Relaxed surfaces of Ti8P9 (C2/m)

Miller indices refer to the conventional cell with roughly a = 6.1 Å, b = 10.5 Å, c = 9.0 Å, beta = 103.0°. A slab's termination, or an adsorbate's site, needn't be the most stable one. Unless it was free, the lattice is the bulk crystal's, which may come from another functional.

A (100) slab (36 P and 32 Ti atoms), relaxed in r2SCAN:
68
Lattice="8.9561 0 0 0 10.5138 0 0 0 26.2441" pbc="T T F"
P 8.323 0 7.444
P 8.378 3.478 7.486
P 8.378 7.036 7.486
Ti 6.844 5.257 8.134
Ti 6.72 1.795 8.202
Ti 6.72 8.719 8.202
P 5.085 0 8.622
P 5.08 3.535 8.585
P 5.08 6.979 8.585
Ti 0.521 1.739 8.706
Ti 0.521 8.775 8.706
Ti 3.629 1.774 9.509
Ti 3.62 5.257 9.508
Ti 3.629 8.74 9.509
P 1.908 0 9.879
P 1.86 3.517 9.928
P 1.86 6.996 9.928
P 7.778 5.257 10.325
P 7.726 1.716 10.405
P 7.726 8.798 10.405
Ti 6.031 0 11.03
Ti 6.07 3.515 11.017
Ti 6.07 6.999 11.017
Ti 0.008 3.492 11.641
Ti 0.008 7.022 11.641
P 4.483 1.765 11.684
P 4.481 5.257 11.687
P 4.483 8.749 11.684
Ti 2.882 0 12.304
Ti 2.863 3.488 12.312
Ti 2.863 7.026 12.312
P 1.17 1.711 12.929
P 1.17 8.803 12.929
P 1.158 5.257 12.981
P 7.111 0 13.263
P 7.099 3.546 13.315
P 7.099 6.968 13.315
Ti 5.406 1.769 13.932
Ti 5.387 5.257 13.94
Ti 5.406 8.745 13.932
P 3.788 0 14.557
Ti 8.261 1.765 14.603
P 3.786 3.492 14.56
P 3.786 7.022 14.56
Ti 8.261 8.749 14.603
Ti 2.199 1.742 15.227
Ti 2.238 5.257 15.214
Ti 2.199 8.772 15.227
P 0.543 3.541 15.839
P 0.543 6.973 15.839
P 0.491 0 15.919
P 6.409 1.739 16.316
P 6.409 8.774 16.316
P 6.361 5.257 16.365
Ti 4.649 0 16.736
Ti 4.64 3.483 16.735
Ti 4.64 7.031 16.735
Ti 7.748 3.518 17.538
Ti 7.748 6.995 17.538
P 3.184 5.257 17.623
P 3.189 1.722 17.659
P 3.189 8.792 17.659
Ti 1.549 3.462 18.042
Ti 1.549 7.052 18.042
Ti 1.425 0 18.11
P 8.847 1.779 18.758
P 8.902 5.257 18.8
P 8.847 8.735 18.758

A (101) slab (45 P and 40 Ti atoms), relaxed in r2SCAN:
85
Lattice="10.5138 0 0 0 11.9038 0 0 0 24.611" pbc="T T F"
P 3.513 6.486 7.346
P 7.001 6.486 7.346
P 0 6.63 7.374
P 0 10.044 7.691
P 3.536 10.048 7.699
P 6.978 10.048 7.699
Ti 1.741 8.279 7.765
Ti 5.257 8.257 7.766
Ti 8.773 8.279 7.765
Ti 3.476 4.118 8.045
Ti 7.037 4.118 8.045
P 3.446 1.658 8.153
P 7.067 1.658 8.153
Ti 1.744 11.684 8.195
Ti 8.769 11.684 8.195
Ti 5.257 11.786 8.207
P 0 1.537 8.362
P 1.722 4.499 9.575
P 5.257 4.461 9.606
P 8.792 4.499 9.575
Ti 0 6.328 9.785
Ti 3.494 6.314 9.866
Ti 7.02 6.314 9.866
Ti 1.758 2.037 10.009
Ti 8.755 2.037 10.009
P 1.759 8.008 10.1
P 5.257 8.013 10.097
P 8.755 8.008 10.1
Ti 0 9.688 10.296
Ti 3.5 9.722 10.289
Ti 7.014 9.722 10.289
P 1.717 11.488 10.591
P 5.257 11.543 10.561
P 8.797 11.488 10.591
P 0 2.383 11.814
P 3.514 2.434 11.811
P 7 2.434 11.811
Ti 1.749 4.211 12.106
Ti 5.257 4.207 12.118
Ti 8.765 4.211 12.106
Ti 3.485 0 12.305
Ti 7.028 0 12.305
P 0 5.952 12.305
P 3.498 5.952 12.305
P 7.016 5.952 12.305
Ti 1.749 7.692 12.505
Ti 5.257 7.697 12.493
Ti 8.765 7.692 12.505
P 0 9.52 12.797
P 3.514 9.47 12.8
P 7 9.47 12.8
P 1.717 0.416 14.02
P 5.257 0.361 14.05
P 8.797 0.416 14.02
Ti 0 2.215 14.315
Ti 3.5 2.182 14.322
Ti 7.014 2.182 14.322
P 1.759 3.896 14.511
P 5.257 3.891 14.514
P 8.755 3.896 14.511
Ti 1.758 9.867 14.602
Ti 8.755 9.867 14.602
Ti 3.494 5.59 14.745
Ti 7.02 5.59 14.745
Ti 0 5.576 14.826
P 1.722 7.404 15.036
P 5.257 7.443 15.005
P 8.792 7.404 15.036
P 0 10.366 16.249
Ti 5.257 0.117 16.404
Ti 1.744 0.22 16.416
Ti 8.769 0.22 16.416
P 3.446 10.246 16.458
P 7.067 10.246 16.458
Ti 3.476 7.786 16.566
Ti 7.037 7.786 16.566
Ti 1.741 3.625 16.846
Ti 5.257 3.646 16.845
Ti 8.773 3.625 16.846
P 0 1.86 16.92
P 3.536 1.856 16.912
P 6.978 1.856 16.912
P 0 5.274 17.237
P 3.513 5.418 17.265
P 7.001 5.418 17.265

A (13-3) slab (45 P and 40 Ti atoms), relaxed in r2SCAN:
85
Lattice="10.5163 0 0 3.505 11.8993 0 0 0 24.6191" pbc="T T F"
P 7.021 9.548 7.348
P 3.506 9.405 7.377
P 10.5 9.549 7.357
P 3.528 5.964 7.716
P 6.998 5.986 7.706
P 10.506 6.017 7.69
Ti 5.241 7.753 7.772
Ti 8.755 7.772 7.769
Ti 12.297 7.754 7.769
Ti 3.482 0.017 8.048
Ti 7.044 0.016 8.053
P 3.443 2.474 8.147
P 7.07 2.472 8.153
Ti 5.264 4.257 8.204
Ti 8.776 4.344 8.208
Ti 1.732 4.353 8.199
P 10.516 2.593 8.366
P 5.227 11.535 9.574
P 12.306 11.533 9.583
P 8.766 11.57 9.614
Ti 3.508 9.704 9.792
Ti 6.997 9.724 9.872
Ti 10.528 9.727 9.878
Ti 1.765 2.095 10.01
Ti 8.754 2.097 10.015
P 5.264 8.012 10.099
P 8.76 8.033 10.106
P 12.271 8.025 10.104
Ti 3.504 6.308 10.291
Ti 7.016 6.307 10.294
Ti 10.518 6.343 10.303
P 1.716 4.548 10.596
P 5.26 4.493 10.563
P 8.802 4.544 10.603
P 3.512 1.697 11.816
P 7.003 1.699 11.816
P 10.521 1.742 11.816
Ti 5.256 11.817 12.104
Ti 8.766 11.821 12.124
Ti 12.277 11.821 12.109
Ti 3.489 4.128 12.309
Ti 7.031 4.129 12.31
P 3.503 10.069 12.283
P 7.012 10.078 12.31
P 10.522 10.088 12.336
Ti 5.259 8.335 12.496
Ti 8.769 8.339 12.515
Ti 12.264 8.335 12.51
P 10.515 6.515 12.803
P 3.516 6.558 12.803
P 7.008 6.56 12.803
P 1.718 3.713 14.016
P 8.803 3.709 14.023
P 5.259 3.764 14.056
Ti 7.016 1.949 14.328
Ti 10.518 1.914 14.316
Ti 3.504 1.95 14.326
P 1.759 0.224 14.513
P 5.256 0.245 14.52
P 8.765 0.232 14.516
Ti 8.755 6.162 14.609
Ti 12.282 6.16 14.605
Ti 3.497 10.429 14.741
Ti 7.027 10.432 14.748
Ti 10.517 10.452 14.827
P 5.259 8.586 15.005
P 8.798 8.621 15.045
P 12.235 8.623 15.036
P 10.52 5.664 16.253
Ti 1.744 3.913 16.411
Ti 8.787 3.904 16.42
Ti 5.256 4 16.415
P 3.45 5.785 16.466
P 7.076 5.784 16.472
Ti 3.475 8.241 16.566
Ti 7.037 8.24 16.571
Ti 5.279 0.504 16.847
Ti 8.739 0.503 16.85
Ti 1.765 0.485 16.851
P 10.53 2.24 16.929
P 3.522 2.272 16.913
P 6.992 2.293 16.903
P 10.519 10.752 17.243
P 3.525 10.608 17.262
P 7.004 10.608 17.271

A (11-2) slab (27 P and 24 Ti atoms), relaxed in r2SCAN:
51
Lattice="6.0706 0 0 -1.0108 12.3635 0 0 0 25.444" pbc="T T F"
P 1.845 6.41 7.413
P 4.126 10.621 7.612
Ti 3.272 8.361 7.761
P 0.981 2.681 8.136
Ti 0.117 0.387 8.238
Ti 0.176 5.064 8.456
P 5.173 7.322 8.662
P 1.072 11.794 8.93
Ti -0.085 9.661 8.951
P 4.07 3.927 9.321
Ti 2.916 1.701 9.384
Ti 3.124 6.202 9.531
P 1.979 8.517 9.788
Ti 3.016 10.806 9.973
P 5.018 0.672 10.249
Ti -0.016 2.878 10.483
P 1.036 5.213 10.674
P 5.051 9.744 11.127
Ti -0.024 12.042 11.273
P 2.007 1.907 11.53
Ti 3.059 4.143 11.703
P 4.081 6.439 11.867
Ti 2.972 8.668 12.052
P 2.048 10.976 12.305
Ti 4.064 0.887 12.478
P 5.062 3.133 12.722
Ti -0.011 5.379 12.966
P 0.994 7.654 13.139
Ti 0.071 9.962 13.392
P 5.032 12.191 13.577
Ti 0.995 2.123 13.741
P 2.046 4.359 13.914
Ti 3.067 6.588 14.171
P 4.062 8.886 14.317
P 3.017 1.053 14.77
Ti 4.069 3.388 14.961
P 5.106 5.595 15.195
Ti 0.027 7.824 15.471
P 1.064 10.113 15.656
Ti 0.929 0.065 15.913
P -0.016 2.339 16.123
Ti 1.138 4.565 16.06
P 1.971 6.836 16.514
Ti 3.128 8.969 16.493
P 3.94 11.308 16.782
Ti 3.877 1.202 16.988
Ti 3.937 5.879 17.206
P 3.073 3.586 17.308
Ti -0.229 10.269 17.683
P 4.987 8.009 17.832
P 1.198 12.22 18.031

A (13-1) slab (27 P and 24 Ti atoms), relaxed in RPBE:
51
Lattice="9.7045 0 0 -3.8494 9.8652 0 0 0 23.358" pbc="T T F"
P -0.685 5.424 7.449
P 0.532 2.145 7.476
P -2.018 8.659 7.504
Ti 2.632 1.03 8.156
Ti 1.473 4.343 8.233
Ti 0.168 7.678 8.235
P 4.915 0.053 8.585
P 3.631 3.288 8.61
P 2.389 6.623 8.58
Ti -1.128 3.364 8.716
Ti -2.404 6.624 8.728
Ti 5.639 2.202 9.522
Ti 4.378 5.496 9.507
Ti 3.119 8.814 9.485
P 7.972 1.207 9.946
P 6.642 4.483 9.936
P 5.396 7.807 9.949
P 1.746 0.674 10.361
P 0.485 4.048 10.447
P -0.757 7.218 10.452
Ti 2.707 2.962 11.046
Ti 0.16 9.51 11.043
Ti 1.487 6.275 11.056
Ti -0.007 1.917 11.671
P 4.821 1.868 11.692
P 3.569 5.182 11.679
Ti -2.559 8.447 11.687
P 2.317 8.497 11.666
Ti 6.979 0.855 12.315
Ti 5.651 4.089 12.302
Ti 4.431 7.403 12.312
P 7.896 3.147 12.906
P 6.653 6.317 12.911
P 5.392 9.691 12.997
P 1.742 2.558 13.409
P 0.497 5.881 13.422
P -0.834 9.158 13.412
Ti 1.499 8.162 13.836
Ti 4.019 1.55 13.873
Ti 2.76 4.869 13.851
Ti -0.162 3.74 14.63
Ti -1.438 7.001 14.642
P 3.507 7.077 14.748
P 6.073 0.446 14.773
P 4.749 3.742 14.778
Ti 6.97 2.687 15.123
Ti 5.666 6.022 15.125
Ti 4.507 9.335 15.202
P -0.548 1.706 15.854
P -1.881 4.941 15.909
P -3.098 8.22 15.882

A (13-1) slab with CO added as an adsorbate (1 C, 1 O, 27 P and 24 Ti atoms), relaxed in RPBE with the first 28 atoms held:
53
Lattice="9.7045 0 0 -3.8494 9.8652 0 0 0 23.358" pbc="T T F"
P 0.532 2.145 6.226
P -0.685 5.424 6.199
P -2.018 8.659 6.254
Ti 2.632 1.03 6.906
Ti 1.473 4.343 6.983
Ti 0.168 7.678 6.985
P 4.915 0.053 7.335
P 2.389 6.623 7.33
P 3.631 3.288 7.36
Ti -1.128 3.364 7.466
Ti -2.404 6.624 7.478
Ti 3.119 8.814 8.235
Ti 5.639 2.202 8.272
Ti 4.378 5.496 8.257
P 7.972 1.207 8.696
P 6.642 4.483 8.686
P 5.396 7.807 8.699
P 1.746 0.674 9.111
P 0.485 4.048 9.197
P -0.757 7.218 9.202
Ti 2.707 2.962 9.796
Ti 1.487 6.275 9.806
Ti 0.16 9.51 9.793
Ti -0.007 1.917 10.421
P 4.821 1.868 10.442
P 3.569 5.182 10.429
Ti -2.559 8.447 10.437
P 2.317 8.497 10.416
Ti 6.978 0.86 11.061
Ti 5.642 4.088 11.077
Ti 4.422 7.386 11.079
P 7.911 3.158 11.666
P 6.657 6.314 11.658
P 5.388 9.688 11.741
P 1.742 2.512 12.136
P 0.456 5.891 12.105
P -0.835 9.16 12.153
Ti 4.032 1.538 12.619
Ti 1.487 8.169 12.578
Ti 2.707 4.846 12.685
Ti -0.111 3.755 13.41
Ti -1.439 7.015 13.39
P 6.079 0.445 13.525
P 4.768 3.735 13.531
P 3.502 7.081 13.504
Ti 6.985 2.688 13.87
Ti 5.687 6.032 13.872
Ti 4.506 9.327 13.944
P -0.541 1.699 14.582
P -1.871 4.945 14.643
P -3.094 8.224 14.641
C 2.189 4.645 14.746
O 2.036 4.587 15.892

A (13-1) slab with CO added as an adsorbate (1 C, 1 O, 27 P and 24 Ti atoms), relaxed in RPBE with the first 28 atoms held:
53
Lattice="9.7045 0 0 -3.8494 9.8652 0 0 0 23.358" pbc="T T F"
P 0.532 2.145 6.226
P -0.685 5.424 6.199
P -2.018 8.659 6.254
Ti 2.632 1.03 6.906
Ti 1.473 4.343 6.983
Ti 0.168 7.678 6.985
P 4.915 0.053 7.335
P 2.389 6.623 7.33
P 3.631 3.288 7.36
Ti -1.128 3.364 7.466
Ti -2.404 6.624 7.478
Ti 3.119 8.814 8.235
Ti 5.639 2.202 8.272
Ti 4.378 5.496 8.257
P 7.972 1.207 8.696
P 6.642 4.483 8.686
P 5.396 7.807 8.699
P 1.746 0.674 9.111
P 0.485 4.048 9.197
P -0.757 7.218 9.202
Ti 2.707 2.962 9.796
Ti 1.487 6.275 9.806
Ti 0.16 9.51 9.793
Ti -0.007 1.917 10.421
P 4.821 1.868 10.442
P 3.569 5.182 10.429
Ti -2.559 8.447 10.437
P 2.317 8.497 10.416
Ti 6.98 0.858 11.058
Ti 5.66 4.081 11.052
Ti 4.433 7.399 11.059
P 7.906 3.148 11.647
P 6.654 6.312 11.656
P 5.391 9.69 11.744
P 1.755 2.529 12.136
P 0.485 5.877 12.136
P -0.83 9.162 12.156
Ti 4.042 1.548 12.625
Ti 2.739 4.838 12.619
Ti 1.492 8.166 12.584
Ti -1.44 7.012 13.375
P 6.083 0.444 13.523
P 4.764 3.736 13.523
Ti -0.054 3.769 13.475
P 3.495 7.061 13.492
Ti 7.004 2.695 13.844
Ti 5.666 6.023 13.875
Ti 4.501 9.31 13.943
P -0.561 1.67 14.568
P -1.873 4.947 14.642
P -3.103 8.205 14.634
C 1.191 4.046 15.219
O 1.765 4.146 16.215

A (13-1) slab with CO added as an adsorbate (1 C, 1 O, 27 P and 24 Ti atoms), relaxed in RPBE with the first 28 atoms held:
53
Lattice="9.7045 0 0 -3.8494 9.8652 0 0 0 23.358" pbc="T T F"
P 0.532 2.145 6.226
P -0.685 5.424 6.199
P -2.018 8.659 6.254
Ti 2.632 1.03 6.906
Ti 1.473 4.343 6.983
Ti 0.168 7.678 6.985
P 4.915 0.053 7.335
P 2.389 6.623 7.33
P 3.631 3.288 7.36
Ti -1.128 3.364 7.466
Ti -2.404 6.624 7.478
Ti 3.119 8.814 8.235
Ti 5.639 2.202 8.272
Ti 4.378 5.496 8.257
P 7.972 1.207 8.696
P 6.642 4.483 8.686
P 5.396 7.807 8.699
P 1.746 0.674 9.111
P 0.485 4.048 9.197
P -0.757 7.218 9.202
Ti 2.707 2.962 9.796
Ti 1.487 6.275 9.806
Ti 0.16 9.51 9.793
Ti -0.007 1.917 10.421
P 4.821 1.868 10.442
P 3.569 5.182 10.429
Ti -2.559 8.447 10.437
P 2.317 8.497 10.416
Ti 6.968 0.86 11.058
Ti 5.65 4.097 11.062
Ti 4.435 7.416 11.108
P 7.896 3.155 11.636
P 6.662 6.332 11.677
P 5.376 9.708 11.766
P -0.797 9.124 12.122
P 1.747 2.537 12.154
P 0.518 5.88 12.195
Ti 4.008 1.547 12.612
Ti 2.778 4.859 12.602
Ti 1.504 8.157 12.586
Ti -0.134 3.72 13.343
Ti -1.407 6.948 13.417
P 6.016 0.459 13.538
P 4.757 3.717 13.527
P 3.52 7.061 13.455
Ti 6.98 2.701 13.854
Ti 5.743 5.946 13.938
Ti 4.33 9.422 13.93
P -0.528 1.639 14.527
P -1.816 4.86 14.697
C -2.864 7.667 14.92
O -1.701 8.19 14.992
P 5.295 7.682 15.725
